Relaxed structures: Cs2K2CdP2

One point defect at a time was put into Cs2K2CdP2: Cs-on-K antisite; K-on-Cs antisite. The perfect cell has 49 atoms. Its lattice was held, and the atoms relaxed.

A neutral Cs-on-K antisite in Cs2K2CdP2 (R-3m), 49-atom cell, relaxed in HSE06:
{"group": "R3", "cell": {"a": 15.498, "c": 29.288}, "sites": [["Cd", "3a", 0, 0, 0.4286], ["Cd", "9b", 0.046, 0.8085, 0.0951], ["Cd", "9b", 0.1353, 0.419, 0.4293], ["Cs", "3a", 0, 0, 0.222], ["Cs", "3a", 0, 0, 0.6354], ["Cs", "3a", 0, 0, 0.8049], ["Cs", "9b", 0.0472, 0.8122, 0.8878], ["Cs", "9b", 0.0473, 0.8091, 0.302], ["Cs", "9b", 0.141, 0.4265, 0.6354], ["Cs", "9b", 0.1472, 0.4287, 0.2225], ["K", "3a", 0, 0, 0.04], ["K", "9b", 0.0472, 0.8108, 0.484], ["K", "9b", 0.0482, 0.8085, 0.7074], ["K", "9b", 0.1424, 0.4314, 0.8175], ["K", "9b", 0.145, 0.429, 0.0405], ["P", "3a", 0, 0, 0.3466], ["P", "3a", 0, 0, 0.5105], ["P", "9b", 0.0441, 0.807, 0.1771], ["P", "9b", 0.0476, 0.8097, 0.0131], ["P", "9b", 0.1347, 0.4186, 0.5113], ["P", "9b", 0.1445, 0.4296, 0.3476]]}

A neutral Cs-on-K antisite in Cs2K2CdP2 (R-3m), 49-atom cell, relaxed in PBEsol:
{"group": "R3", "cell": {"a": 15.227, "c": 28.794}, "sites": [["Cd", "3a", 0, 0, 0.7142], ["Cd", "9b", 0.046, 0.8085, 0.3808], ["Cd", "9b", 0.1357, 0.4194, 0.715], ["Cs", "3a", 0, 0, 0.0908], ["Cs", "3a", 0, 0, 0.5082], ["Cs", "3a", 0, 0, 0.9206], ["Cs", "9b", 0.0471, 0.8125, 0.1739], ["Cs", "9b", 0.0473, 0.809, 0.5871], ["Cs", "9b", 0.1409, 0.4263, 0.9206], ["Cs", "9b", 0.1474, 0.4287, 0.5089], ["K", "3a", 0, 0, 0.3269], ["K", "9b", 0.0471, 0.8106, 0.7684], ["K", "9b", 0.0483, 0.8086, 0.9945], ["K", "9b", 0.1424, 0.4313, 0.1019], ["K", "9b", 0.1449, 0.429, 0.3274], ["P", "3a", 0, 0, 0.6314], ["P", "3a", 0, 0, 0.797], ["P", "9b", 0.0442, 0.807, 0.4636], ["P", "9b", 0.0476, 0.8098, 0.2979], ["P", "9b", 0.1351, 0.419, 0.7978], ["P", "9b", 0.1446, 0.4295, 0.6325]]}

A neutral Cs-on-K antisite in Cs2K2CdP2 (R-3m), 49-atom cell, relaxed in r2SCAN:
{"group": "R3", "cell": {"a": 15.423, "c": 29.327}, "sites": [["Cd", "3a", 0, 0, 0.2858], ["Cd", "9b", 0.0499, 0.2484, 0.9515], ["Cd", "9b", 0.1418, 0.7125, 0.2859], ["Cs", "3a", 0, 0, 0.0796], ["Cs", "3a", 0, 0, 0.4918], ["Cs", "3a", 0, 0, 0.9117], ["Cs", "9b", 0.048, 0.2407, 0.746], ["Cs", "9b", 0.0526, 0.238, 0.1577], ["Cs", "9b", 0.1422, 0.7137, 0.0796], ["Cs", "9b", 0.1462, 0.7137, 0.4928], ["K", "3a", 0, 0, 0.6725], ["K", "9b", 0.0439, 0.2349, 0.5653], ["K", "9b", 0.0492, 0.2376, 0.3386], ["K", "9b", 0.1417, 0.7152, 0.6715], ["K", "9b", 0.144, 0.7136, 0.8989], ["P", "3a", 0, 0, 0.2042], ["P", "3a", 0, 0, 0.3675], ["P", "9b", 0.0486, 0.2368, 0.0328], ["P", "9b", 0.0496, 0.2488, 0.8699], ["P", "9b", 0.1399, 0.7103, 0.2043], ["P", "9b", 0.1433, 0.7144, 0.3676]]}

A neutral K-on-Cs antisite in Cs2K2CdP2 (R-3m), 49-atom cell, relaxed in HSE06:
{"group": "R3", "cell": {"a": 15.498, "c": 29.288}, "sites": [["Cd", "3a", 0, 0, 0.0021], ["Cd", "9b", 0.0477, 0.8097, 0.6665], ["Cd", "9b", 0.1453, 0.4313, 0.9989], ["Cs", "3a", 0, 0, 0.7934], ["Cs", "9b", 0.0475, 0.8092, 0.8735], ["Cs", "9b", 0.0484, 0.8107, 0.4592], ["Cs", "9b", 0.1432, 0.4271, 0.2062], ["Cs", "9b", 0.1452, 0.4309, 0.7938], ["K", "3a", 0, 0, 0.2146], ["K", "3a", 0, 0, 0.3866], ["K", "3a", 0, 0, 0.6119], ["K", "9b", 0.0475, 0.8093, 0.0552], ["K", "9b", 0.0476, 0.809, 0.2778], ["K", "9b", 0.1409, 0.4285, 0.6125], ["K", "9b", 0.1417, 0.4285, 0.388], ["P", "3a", 0, 0, 0.0842], ["P", "3a", 0, 0, 0.92], ["P", "9b", 0.0466, 0.8092, 0.7485], ["P", "9b", 0.0499, 0.8112, 0.5845], ["P", "9b", 0.1428, 0.4278, 0.0808], ["P", "9b", 0.1484, 0.4356, 0.9168]]}

A neutral K-on-Cs antisite in Cs2K2CdP2 (R-3m), 49-atom cell, relaxed in PBEsol:
{"group": "R3", "cell": {"a": 15.227, "c": 28.794}, "sites": [["Cd", "3a", 0, 0, 0.0028], ["Cd", "9b", 0.0477, 0.8097, 0.6665], ["Cd", "9b", 0.1451, 0.431, 0.9988], ["Cs", "3a", 0, 0, 0.7944], ["Cs", "9b", 0.0475, 0.8093, 0.8731], ["Cs", "9b", 0.0485, 0.8108, 0.4599], ["Cs", "9b", 0.1433, 0.4271, 0.2056], ["Cs", "9b", 0.144, 0.4294, 0.794], ["K", "3a", 0, 0, 0.2123], ["K", "3a", 0, 0, 0.3853], ["K", "3a", 0, 0, 0.6132], ["K", "9b", 0.0475, 0.8092, 0.0541], ["K", "9b", 0.0476, 0.8091, 0.2792], ["K", "9b", 0.1408, 0.4285, 0.6138], ["K", "9b", 0.1421, 0.4286, 0.3866], ["P", "3a", 0, 0, 0.0857], ["P", "3a", 0, 0, 0.9197], ["P", "9b", 0.0464, 0.8093, 0.7493], ["P", "9b", 0.0498, 0.8112, 0.5837], ["P", "9b", 0.1429, 0.428, 0.0816], ["P", "9b", 0.148, 0.435, 0.9159]]}

A neutral K-on-Cs antisite in Cs2K2CdP2 (R-3m), 49-atom cell, relaxed in r2SCAN:
{"group": "R3", "cell": {"a": 15.423, "c": 29.327}, "sites": [["Cd", "3a", 0, 0, 0.9972], ["Cd", "9b", 0.0474, 0.2353, 0.668], ["Cd", "9b", 0.1432, 0.7146, 0.0001], ["Cs", "3a", 0, 0, 0.2056], ["Cs", "9b", 0.0478, 0.2368, 0.8725], ["Cs", "9b", 0.05, 0.2399, 0.4611], ["Cs", "9b", 0.1426, 0.7143, 0.7936], ["Cs", "9b", 0.1443, 0.7152, 0.2068], ["K", "3a", 0, 0, 0.3861], ["K", "3a", 0, 0, 0.6156], ["K", "3a", 0, 0, 0.7866], ["K", "9b", 0.0453, 0.2382, 0.0522], ["K", "9b", 0.0467, 0.238, 0.2807], ["K", "9b", 0.1421, 0.7143, 0.3868], ["K", "9b", 0.1425, 0.714, 0.6131], ["P", "3a", 0, 0, 0.079], ["P", "3a", 0, 0, 0.9154], ["P", "9b", 0.0461, 0.2307, 0.7497], ["P", "9b", 0.0483, 0.2388, 0.5864], ["P", "9b", 0.1426, 0.713, 0.9185], ["P", "9b", 0.1449, 0.7169, 0.0818]]}
